Relaxed structures from a DFT study of one W atom on free-standing monolayer h-BN with a four-atom hole (one N and its three neighbours) whose 6 rim atoms are replaced by O

They can include metastable forms and reference structures, such as a clean host or a free molecule. Learned potentials proposed many of the starting structures, and made any amorphous part.

A slab (B33N29O6W, net moment 4 μB), relaxed in r2SCAN+rVV10:
69
Lattice="14.9964 0 0 -7.4982 12.9873 0 0 0 14" pbc="T T F"
B 3.714 0.658 6.134
B 11.28 0.658 6.135
N 3.683 2.115 6.138
N 11.311 2.115 6.139
O -1.201 2.246 6.119
O 1.198 2.246 6.119
B -0.001 2.922 6.149
B 2.438 2.87 6.147
B 12.557 2.87 6.147
N 7.497 4.317 6.147
N 6.253 6.496 6.148
N 8.741 6.496 6.148
B 7.497 7.246 6.141
N 7.497 8.721 6.123
B 6.22 9.422 6.126
B 8.774 9.422 6.126
O -6.144 10.807 6.091
O 6.141 10.807 6.092
B -4.959 11.508 6.124
B 4.957 11.508 6.124
O -4.944 12.885 6.096
O 4.942 12.885 6.097
B 6.242 0.708 6.169
B 8.752 0.708 6.169
N 6.232 2.15 6.154
N 8.762 2.15 6.154
B 4.96 2.852 6.151
B 7.497 2.871 6.153
B 10.034 2.852 6.151
N -2.492 4.316 6.178
N 2.49 4.316 6.178
N 4.988 4.305 6.156
N 10.006 4.305 6.156
N -0.001 4.351 6.192
B 3.744 5.035 6.175
B 6.245 5.04 6.151
B 8.749 5.04 6.151
B 11.25 5.035 6.175
B -1.254 5.055 6.201
B 1.251 5.055 6.201
N -1.253 6.49 6.223
N 1.25 6.49 6.224
N 3.75 6.48 6.187
N 11.244 6.48 6.186
B -2.502 7.202 6.21
B -0.001 7.207 6.232
B 2.5 7.202 6.211
B 4.999 7.208 6.166
B 9.995 7.208 6.166
N -2.494 8.641 6.212
N -0.001 8.646 6.236
N 2.492 8.641 6.213
N -4.997 8.654 6.158
N 4.994 8.654 6.159
B -3.738 9.357 6.181
B -1.248 9.366 6.223
B 1.245 9.366 6.224
B 3.735 9.357 6.182
N -3.721 10.794 6.166
N -1.243 10.808 6.21
N 1.241 10.808 6.211
N 3.719 10.794 6.167
B -2.485 11.526 6.183
B -0.001 11.534 6.205
B 2.483 11.526 6.184
N -2.506 12.968 6.163
N -0.001 12.977 6.183
N 2.503 12.968 6.164
W 7.495 12.98 7.909

A slab (B33N29O6W, net moment 2 μB), relaxed in r2SCAN+rVV10:
69
Lattice="14.9964 0 0 -7.4982 12.9873 0 0 0 14" pbc="T T F"
O 4.784 12.882 6.265
B 11.229 0.661 6.721
O 6.166 10.828 6.812
N 11.306 2.121 6.908
O -6.131 10.813 6.927
N 8.756 2.165 6.999
B 7.495 2.887 7.033
B 10.026 2.862 6.978
N 7.498 4.334 7.028
N 10.009 4.313 7.024
B 8.751 5.052 7.024
N 8.749 6.506 7.02
B 10.004 7.212 7.044
B 7.504 7.262 7.014
N -4.984 8.657 7.031
N 7.511 8.732 6.967
B 8.787 9.427 6.969
B 6.238 9.452 6.967
B -4.952 11.518 7
O -4.941 12.895 6.984
N 2.482 12.983 7.015
N 7.49 0.003 7.136
B 3.715 0.666 7.067
B 6.241 0.72 7.108
B 8.744 0.719 7.061
N 3.687 2.127 7.109
N 6.231 2.165 7.071
B 4.964 2.869 7.094
B 12.531 2.853 7.105
N 4.991 4.324 7.102
N 12.513 4.297 7.135
B 11.255 5.032 7.075
B 6.247 5.062 7.061
N 6.257 6.517 7.055
N 11.255 6.478 7.089
B 5.008 7.245 7.118
N 5.01 8.691 7.117
B -3.728 9.363 7.089
N -3.716 10.801 7.083
B -2.481 11.534 7.124
B 4.966 11.628 7.141
N -2.506 12.978 7.104
O 1.207 2.251 7.241
B 2.453 2.884 7.181
N 0 4.345 7.238
N 2.496 4.329 7.196
B -1.252 5.053 7.204
B 1.259 5.066 7.227
B 3.753 5.059 7.158
N -1.247 6.486 7.207
N 1.258 6.5 7.238
N 3.759 6.504 7.177
B -2.495 7.204 7.151
B 0.005 7.214 7.236
B 2.511 7.229 7.223
N -2.487 8.643 7.152
N 0.004 8.652 7.242
N 2.505 8.667 7.244
B -1.241 9.372 7.196
B 1.254 9.381 7.246
B 3.751 9.412 7.217
N -1.241 10.815 7.177
N 1.241 10.821 7.214
B 0.002 11.544 7.178
B 2.49 11.54 7.166
O -1.194 2.196 7.309
B 0.024 2.924 7.268
N 3.727 10.839 7.26
W 6.576 12.93 7.735

A slab (B33N29O6W, net moment 2 μB), relaxed in r2SCAN+rVV10:
69
Lattice="14.9964 0 0 -7.4982 12.9873 0 0 0 14" pbc="T T F"
W 7.497 12.982 6.09
N 7.497 0.002 7.838
B 6.242 0.72 7.849
B 8.752 0.72 7.848
B 3.744 5.046 7.85
B 11.25 5.047 7.848
B -1.253 5.067 7.839
B 1.251 5.067 7.84
N -1.252 6.502 7.821
N 1.25 6.502 7.822
N 3.75 6.492 7.84
N 11.244 6.492 7.838
B -2.502 7.214 7.824
B -0.001 7.219 7.815
B 2.5 7.214 7.826
B 4.999 7.22 7.85
B 9.995 7.22 7.849
N -2.494 8.653 7.82
N -0.001 8.658 7.809
N 2.492 8.653 7.822
B -3.738 9.369 7.838
B -1.248 9.378 7.814
B 1.245 9.378 7.814
B 3.735 9.369 7.839
N -3.721 10.806 7.849
N -1.243 10.82 7.82
N 1.241 10.82 7.821
N 3.719 10.806 7.849
B -2.485 11.538 7.838
B -0.001 11.546 7.824
B 2.483 11.538 7.838
B 3.714 0.67 7.878
B 11.28 0.67 7.876
N 3.683 2.127 7.878
N 11.311 2.127 7.876
N 6.232 2.162 7.86
N 8.762 2.162 7.859
O -1.201 2.257 7.903
O 1.198 2.257 7.904
B -0.001 2.933 7.88
B 2.437 2.882 7.876
B 4.96 2.864 7.864
B 7.497 2.883 7.859
B 10.034 2.864 7.863
B 12.557 2.882 7.875
N -2.492 4.328 7.853
N 2.49 4.328 7.854
N 4.988 4.317 7.86
N 7.497 4.329 7.862
N 10.006 4.317 7.859
N -0.001 4.363 7.85
B 6.245 5.052 7.859
B 8.749 5.052 7.859
N 6.253 6.508 7.86
N 8.741 6.508 7.86
B 7.497 7.258 7.865
N -4.997 8.666 7.854
N 4.994 8.666 7.854
N 7.497 8.733 7.878
B 6.22 9.434 7.877
B 8.774 9.434 7.878
O -6.144 10.819 7.91
O 6.142 10.82 7.906
B -4.959 11.52 7.883
B 4.957 11.521 7.881
O -4.945 12.897 7.91
O 4.942 12.897 7.905
N -2.506 12.98 7.854
N 2.503 12.98 7.853

A slab (B33N29O6W), relaxed in r2SCAN+rVV10:
69
Lattice="14.9964 0 0 -7.4982 12.9873 0 0 0 14" pbc="T T F"
O -6.061 10.692 6.262
B 8.8 9.397 6.719
O -4.971 12.917 6.808
O 1.191 2.274 6.937
N 7.498 8.733 6.911
B 3.684 0.679 6.968
N 3.67 2.142 6.972
O -1.207 2.264 6.998
B -0.008 2.942 7.011
B 2.431 2.899 6.976
B 4.947 2.87 7.022
N 2.485 4.345 7.037
N 4.98 4.327 7.028
N 7.487 4.329 7.039
B 6.237 5.055 7.032
B 8.741 5.051 7.042
N 6.248 6.515 7.031
N 8.736 6.503 7.003
B 7.496 7.255 6.983
N 10.002 8.648 7.008
B 6.209 0.718 7.124
N 11.303 2.132 7.125
N 6.216 2.163 7.063
N 8.749 2.163 7.116
B 7.481 2.882 7.073
B 10.021 2.867 7.108
B 12.554 2.887 7.08
N -2.496 4.331 7.112
N 9.998 4.317 7.082
N -0.005 4.372 7.089
B 11.244 5.047 7.113
B -1.258 5.075 7.127
B 1.246 5.08 7.093
B 3.741 5.061 7.051
N 3.751 6.511 7.094
N 11.241 6.488 7.134
B 5.003 7.234 7.081
B 9.994 7.216 7.059
N 5.011 8.691 7.141
B 6.251 9.429 7.111
B -5.063 11.477 7.136
N -2.541 12.984 7.117
N 7.476 0.006 7.184
N 9.991 0 7.21
B 8.73 0.723 7.17
B 11.264 0.685 7.197
N -1.255 6.508 7.174
N 1.249 6.515 7.153
B -2.508 7.22 7.172
B -0.006 7.23 7.193
B 2.499 7.227 7.154
N -2.501 8.654 7.204
N -0.005 8.668 7.237
N 2.497 8.667 7.21
B -3.749 9.376 7.156
B -1.261 9.385 7.238
B 1.24 9.387 7.236
B 3.741 9.38 7.21
N -1.268 10.826 7.239
N 1.232 10.83 7.242
N 3.727 10.817 7.248
B -2.537 11.532 7.212
B -0.026 11.55 7.225
B 2.474 11.548 7.237
N -3.76 10.798 7.251
O 6.186 10.858 7.318
B 4.946 11.548 7.28
O 4.937 12.91 7.257
W -6.994 12.219 7.738
